Relaxed surfaces of TiPt2O6 (P21212)

Miller indices refer to the conventional cell with roughly a = 4.5 Å, b = 4.6 Å, c = 9.3 Å. A slab's termination, or an adsorbate's site, needn't be the most stable one. Unless it was free, the lattice is the bulk crystal's, which may come from another functional.

A (110) slab (48 O, 16 Pt and 8 Ti atoms), relaxed in r2SCAN+U:
72
Lattice="6.4485 0 0 0 9.2627 0 0 0 26.8825" pbc="T T F"
O 0.1 0.761 7.281
O 0.105 6.941 7.299
O 0.094 3.86 7.356
Ti 0.051 8.481 8.247
O 4.487 5.409 8.331
O 4.493 2.237 8.4
O 2.037 5.408 8.45
O 4.483 8.57 8.386
Pt 0.038 2.299 8.538
O 2.03 2.227 8.6
Pt 3.262 3.833 8.612
Pt 0.038 5.415 8.579
Pt 3.264 6.985 8.631
O 2.043 8.583 8.571
Ti 3.299 0.738 8.815
O 6.421 0.704 9.804
O 6.327 3.842 9.831
O 6.431 7.044 9.783
O 3.472 0.737 10.622
O 3.604 3.859 10.632
O 3.542 7.007 10.598
O 1.403 5.4 11.49
Ti 0.139 0.728 11.624
O 1.399 2.253 11.651
Pt 0.163 6.966 11.741
O 1.437 8.531 11.679
Pt 0.156 3.834 11.802
Pt 3.384 5.43 11.832
Pt 3.379 2.308 11.879
O 5.346 8.523 11.942
O 5.37 2.253 11.994
Ti 3.376 8.508 12.015
O 5.38 5.413 12.051
O 3.297 0.724 13.128
O 3.161 3.869 13.096
O 3.257 6.994 13.126
O 0.33 0.724 13.755
O 0.466 3.869 13.786
O 0.37 6.994 13.757
O 4.695 5.413 14.832
O 4.705 2.253 14.888
Ti 0.251 8.508 14.867
O 4.729 8.523 14.941
Pt 0.248 2.308 15.004
Pt 3.471 3.834 15.081
Pt 0.243 5.43 15.05
Pt 3.464 6.966 15.141
O 2.228 2.253 15.231
O 2.19 8.531 15.203
Ti 3.488 0.728 15.259
O 2.224 5.4 15.392
O 0.023 3.859 16.25
O 0.154 0.737 16.261
O 0.084 7.007 16.285
O 3.654 0.704 17.078
O 3.749 3.842 17.051
O 3.644 7.044 17.1
Ti 0.327 0.738 18.067
O 1.597 2.227 18.283
Pt 3.588 2.299 18.344
Pt 0.365 3.833 18.27
Pt 3.589 5.415 18.303
Pt 0.362 6.985 18.252
O 1.584 8.583 18.312
O 1.59 5.408 18.433
O 5.582 2.237 18.482
O 5.593 8.57 18.496
O 5.588 5.409 18.552
Ti 3.576 8.481 18.635
O 3.533 3.86 19.527
O 3.527 0.761 19.602
O 3.522 6.941 19.584

A (111) slab (48 O, 16 Pt and 8 Ti atoms), relaxed in r2SCAN+U with the first 27 atoms held:
72
Lattice="6.4485 0 0 3.1437 9.8075 0 0 0 27.1737" pbc="T T F"
O 3.471 7.728 11.362
Pt 6.61 4.46 11.555
O 3.17 1.117 11.705
O 7.863 5.983 11.961
Ti 3.385 5.922 12.064
O 5.356 5.906 12.183
O 0.457 0.873 12.407
Ti 6.61 7.337 12.557
O 3.269 4.094 12.746
O 7.851 8.804 12.912
Pt 3.385 8.8 13.065
O 5.368 8.708 13.189
O 6.806 3.853 13.438
Pt 3.466 0.445 13.571
O 3.299 6.902 13.735
O 4.7 2.008 13.854
Pt 6.69 1.947 14.094
O 2.232 1.846 14.32
O 6.776 6.668 14.406
Pt 3.466 3.4 14.599
O 0.026 0.058 14.749
O 4.72 4.924 15.005
Ti 6.69 4.862 15.108
O 2.212 4.847 15.227
O 6.906 9.621 15.452
Ti 3.466 6.278 15.601
O 6.574 3.034 15.791
O 6.583 5.948 7.421
O 4.63 4.172 7.857
O 1.978 4.13 7.962
Pt 6.522 4.128 8.185
O 6.622 8.894 8.264
Pt 3.308 5.441 8.515
O 6.439 2.279 8.677
O 4.521 7.083 8.833
Ti 6.541 7.173 8.775
O 8.534 7.023 9.011
O 3.46 1.945 9.363
Ti 3.333 8.32 9.631
O 1.396 0.051 9.8
O 6.391 5.24 9.784
Pt 3.396 0.068 9.986
O 8.532 9.788 10.033
O 3.496 4.888 10.371
Pt 6.619 1.532 10.465
O 6.462 7.945 10.678
O 1.403 3.083 10.798
Pt 3.394 2.971 11.022
O 5.383 2.895 11.256
O 4.664 7.715 16.044
O 8.626 7.688 16.078
Pt 6.652 7.78 16.079
O 3.683 2.831 16.497
Pt 3.394 9.141 16.69
O 6.644 5.855 16.774
Pt 3.55 0.921 17.125
O 1.545 0.788 17.294
O 5.526 0.824 17.36
O 3.494 5.563 17.475
Pt 6.836 2.34 17.608
O 6.474 8.858 17.776
O 1.675 3.745 18.254
O 5.691 3.83 18.271
Ti 3.683 3.605 18.418
Ti 6.956 5.245 18.512
O 3.096 8.326 18.558
O 3.59 1.868 18.86
Pt 7.572 7.726 18.917
Pt 3.849 6.457 19.179
O 5.875 6.625 19.36
O 8.403 6.136 19.689
O 4.005 4.642 19.888
